Relaxed structures: Pnma CaZrO3(010) on F-43m TiCoSb(100)

1 cell of CaZrO3(010) on 2 of TiCoSb(100), with [100] along [001]; the film is strained by +4.8% and +1.3% in the plane and −1.5% along its normal. The learned potential PET-MAD placed the film on the substrate, for up to three pairs of terminations. DFT then relaxed up to 6 Å on each side of the interface, with the rest of the substrate held and the rest of the film rigid, and the same atoms of each slab alone.

The interface (10 Ca, 16 Co, 30 O, 16 Sb, 16 Ti and 10 Zr atoms), relaxed in r2SCAN+rVV10:
98
Lattice="4.1292 4.1292 0 -4.1292 4.1292 0 0 0 56" pbc="T T F"
Co 0.001 6.198 7.002
Sb -0.003 0.21 8.034
Sb -0.001 3.927 8.04
Ti -1.872 6.199 8.289
Ti 1.872 6.199 8.287
Co -2.065 4.131 9.63
Co 2.064 4.13 9.629
Ti 0.001 0 11.038
Ti 0.001 4.132 11.038
Sb 2.065 2.064 11.11
Sb 2.061 6.194 11.108
Co 0 2.065 12.531
Co 0 6.194 12.531
Sb 0 0 13.991
Ti -2.065 2.065 13.991
Ti 2.065 2.065 13.991
Sb 0 4.129 13.991
Co -2.065 4.129 15.451
Co 2.065 4.129 15.451
Ti 0 0 16.911
Sb -2.065 2.065 16.911
Sb 2.065 2.065 16.911
Ti 0 4.129 16.911
Co 0 2.065 18.371
Co 0 6.194 18.371
Sb 0 0 19.831
Ti -2.065 2.065 19.831
Ti 2.065 2.065 19.831
Sb 0 4.129 19.831
Co -2.065 4.129 21.291
Co 2.065 4.129 21.291
Ti 0 0 22.75
Sb -2.065 2.065 22.75
Sb 2.065 2.065 22.75
Ti 0 4.129 22.75
Co 0 2.065 24.21
Co 0 6.194 24.21
Ti -2.058 2.062 25.631
Ti 2.06 2.078 25.651
Sb -4.117 4.129 25.679
Sb -0.012 4.137 25.705
Co 2.071 4.154 27.083
Co -2.07 4.183 27.159
Sb 2.058 2.159 28.541
Sb 2.022 6.2 28.478
Ti 0.021 0.072 28.664
Ti -0.052 4.226 28.799
Co -0.06 1.872 29.911
O -0.121 4.587 30.806
O -2.804 3.285 31.245
Zr -2.068 5.301 31.404
Zr 1.822 5.421 31.375
O -0.189 1.472 31.765
O 2.188 3.204 31.866
Ca -0.019 7.674 33.242
Ca 0.173 3.341 33.279
O -1.809 4.757 33.338
O 1.25 5.575 33.317
O -0.117 1.535 34.805
O 2.28 3.278 34.866
Zr -2.17 5.328 35.297
Zr 1.93 5.329 35.292
O -2.518 3.272 35.733
O -0.116 5 35.771
O 1.679 1.835 37.252
Ca -0.348 3.129 37.253
O 2.553 5.067 37.252
Ca -0.265 7.181 37.252
O -2.575 3.28 38.792
O -0.126 4.958 38.797
Zr -2.189 5.347 39.223
Zr 1.941 5.348 39.223
O -0.123 1.606 39.648
O 2.323 3.285 39.654
Ca 0.102 3.436 41.192
O -1.927 4.73 41.192
O 1.33 5.628 41.193
Ca 0.016 7.641 41.193
O -0.122 1.606 42.736
O 2.325 3.284 42.731
Zr -2.188 5.347 43.163
Zr 1.941 5.348 43.163
O -2.573 3.281 43.595
O -0.124 4.96 43.59
O 1.668 1.839 45.116
Ca -0.334 3.119 45.091
O 2.561 5.072 45.117
Ca -0.287 7.2 45.095
O -2.69 3.243 46.714
O -0.162 4.844 46.713
Zr 1.982 5.346 47.14
Zr -2.188 5.384 47.14
O -0.14 1.665 47.535
O 2.389 3.264 47.535
Ca -0.041 3.665 48.788
Ca 0.26 7.49 48.789
O -2.012 4.686 49.018
O 1.28 5.522 49.018

The strained slab of Pnma CaZrO3(010) alone (10 Ca, 30 O and 10 Zr atoms), relaxed in r2SCAN+rVV10:
50
Lattice="4.1292 4.1292 0 -4.1292 4.1292 0 0 0 32" pbc="T T F"
O -2.528 3.302 7.015
O -0.144 5.048 7.016
Zr -2.094 5.301 7.401
Zr 1.856 5.481 7.401
O -0.181 1.398 7.722
O 2.079 3.266 7.719
Ca 0.11 3.347 9.119
Ca -0.1 7.684 9.115
O -1.863 4.795 9.282
O 1.349 5.713 9.282
O -0.11 1.611 10.8
O 2.293 3.337 10.792
Zr -2.202 5.377 11.269
Zr 1.931 5.372 11.268
O -2.492 3.336 11.725
O -0.11 5.082 11.724
O 1.685 1.888 13.213
Ca -0.343 3.182 13.213
O 2.559 5.121 13.213
Ca -0.26 7.234 13.213
O -2.569 3.333 14.752
O -0.12 5.011 14.758
Zr -2.183 5.4 15.183
Zr 1.947 5.401 15.183
O -0.117 1.659 15.609
O 2.329 3.338 15.615
Ca 0.107 3.489 17.153
O -1.921 4.783 17.153
O 1.335 5.681 17.153
Ca 0.022 7.694 17.153
O -0.116 1.659 18.697
O 2.33 3.337 18.692
Zr -2.183 5.4 19.123
Zr 1.946 5.401 19.124
O -2.567 3.334 19.555
O -0.118 5.013 19.55
O 1.674 1.892 21.077
Ca -0.329 3.172 21.052
O 2.567 5.125 21.077
Ca -0.281 7.253 21.056
O -2.684 3.296 22.675
O -0.157 4.897 22.674
Zr -2.182 5.437 23.101
Zr 1.987 5.399 23.101
O -0.134 1.718 23.495
O 2.394 3.317 23.496
Ca -0.035 3.718 24.749
Ca 0.266 7.543 24.749
O -2.006 4.739 24.979
O 1.286 5.575 24.979

The interface (10 Ca, 16 Co, 30 O, 16 Sb, 16 Ti and 10 Zr atoms), relaxed in r2SCAN+rVV10:
98
Lattice="4.1292 4.1292 0 -4.1292 4.1292 0 0 0 56" pbc="T T F"
Co 0.001 6.198 6.899
Sb -0.003 0.21 7.931
Sb -0.001 3.927 7.937
Ti -1.872 6.199 8.186
Ti 1.872 6.199 8.184
Co -2.065 4.131 9.526
Co 2.064 4.13 9.526
Ti 0.001 0 10.934
Ti 0.001 4.132 10.935
Sb 2.065 2.064 11.006
Sb 2.061 6.194 11.005
Co 0 2.065 12.428
Co 0 6.194 12.428
Sb 0 0 13.888
Ti -2.065 2.065 13.888
Ti 2.065 2.065 13.888
Sb 0 4.129 13.888
Co -2.065 4.129 15.348
Co 2.065 4.129 15.348
Ti 0 0 16.808
Sb -2.065 2.065 16.808
Sb 2.065 2.065 16.808
Ti 0 4.129 16.808
Co 0 2.065 18.268
Co 0 6.194 18.268
Sb 0 0 19.727
Ti -2.065 2.065 19.727
Ti 2.065 2.065 19.727
Sb 0 4.129 19.727
Co -2.065 4.129 21.187
Co 2.065 4.129 21.187
Ti 0 0 22.647
Sb -2.065 2.065 22.647
Sb 2.065 2.065 22.647
Ti 0 4.129 22.647
Co 0 2.065 24.107
Co 0 6.194 24.107
Ti -2.064 2.072 25.546
Sb 4.116 4.127 25.55
Sb 0.008 4.128 25.602
Ti -2.067 6.188 25.567
Co -2.055 4.136 26.989
Co 2.045 4.105 27.046
Sb 2.04 6.198 28.407
Ti 0.034 8.216 28.428
Sb -2.018 6.147 28.494
Ti 0.022 4.127 28.79
Co -0.006 1.564 29.795
O 0.029 4.224 30.862
O 3.028 5.213 31.222
Ca -2.055 3.172 31.271
Ca 2.098 3.138 31.356
O 0.176 7.004 32.539
O -2.183 5.298 32.672
Zr -0.12 0.868 32.969
Zr -0.106 4.952 32.959
O -0.556 2.887 33.399
O 1.873 4.492 33.453
O -0.386 5.543 34.943
O 0.43 0.516 34.97
Ca -2.362 2.662 35
Ca 1.735 2.716 35.001
O -0.53 2.872 36.494
O 1.919 4.55 36.499
Zr -0.144 0.81 36.925
Zr -0.144 4.938 36.925
O -2.207 5.327 37.35
O 0.238 7.005 37.356
O -0.755 1.09 38.895
Ca 2.146 3.027 38.894
Ca -2.069 3.103 38.895
O 0.118 4.322 38.894
O -2.207 5.326 40.438
O 0.24 7.005 40.433
Zr -0.144 0.81 40.865
Zr -0.144 4.939 40.865
O -0.528 2.872 41.297
O 1.921 4.551 41.292
O 0.469 0.529 42.835
Ca -2.35 2.643 42.835
Ca 1.696 2.72 42.835
O -0.405 5.555 42.835
O -0.53 2.872 44.374
O 1.919 4.55 44.379
Zr -0.164 0.771 44.788
Zr -0.175 4.914 44.788
O -2.214 5.307 45.241
O 0.222 6.995 45.253
O -0.752 1.097 46.771
O 0.143 4.325 46.771
Ca 2.129 2.898 46.926
Ca -2.184 3.079 46.93
O -2.285 5.077 48.334
O -0.002 6.922 48.338
Zr -0.242 0.888 48.655
Zr -0.063 4.837 48.655
O -0.529 2.834 49.029
O 1.884 4.549 49.02

The strained slab of Pnma CaZrO3(010) alone (10 Ca, 30 O and 10 Zr atoms), relaxed in r2SCAN+rVV10:
50
Lattice="4.1292 4.1292 0 -4.1292 4.1292 0 0 0 32" pbc="T T F"
O -0.808 0.984 7.027
O 0.038 4.268 7.027
Ca -1.825 2.955 7.255
Ca 2.009 3.251 7.255
O -2.223 5.382 8.501
O 0.307 6.982 8.501
Zr -0.103 0.806 8.902
Zr -0.14 4.973 8.902
O -0.638 2.831 9.33
O 1.884 4.438 9.332
O 0.468 0.521 10.918
Ca -2.369 2.651 10.948
O -0.424 5.546 10.918
Ca 1.704 2.707 10.952
O -0.532 2.865 12.445
O 1.917 4.543 12.451
Zr -0.145 0.803 12.877
Zr -0.146 4.931 12.877
O -2.209 5.32 13.302
O 0.237 6.998 13.308
O -0.757 1.083 14.846
Ca 2.144 3.021 14.846
Ca -2.07 3.096 14.846
O 0.116 4.315 14.846
O -2.208 5.319 16.39
O 0.238 6.998 16.385
Zr -0.146 0.803 16.817
Zr -0.146 4.932 16.816
O -0.53 2.865 17.248
O 1.919 4.544 17.243
O 0.467 0.523 18.786
Ca -2.352 2.636 18.786
Ca 1.695 2.713 18.787
O -0.407 5.548 18.786
O -0.532 2.865 20.326
O 1.917 4.543 20.331
Zr -0.166 0.764 20.739
Zr -0.177 4.907 20.739
O -2.216 5.301 21.193
O 0.221 6.988 21.204
O -0.754 1.09 22.722
O 0.141 4.318 22.722
Ca 2.127 2.891 22.878
Ca -2.185 3.072 22.882
O -2.286 5.07 24.286
O -0.003 6.915 24.29
Zr -0.243 0.882 24.607
Zr -0.065 4.83 24.607
O -0.531 2.827 24.98
O 1.882 4.543 24.972
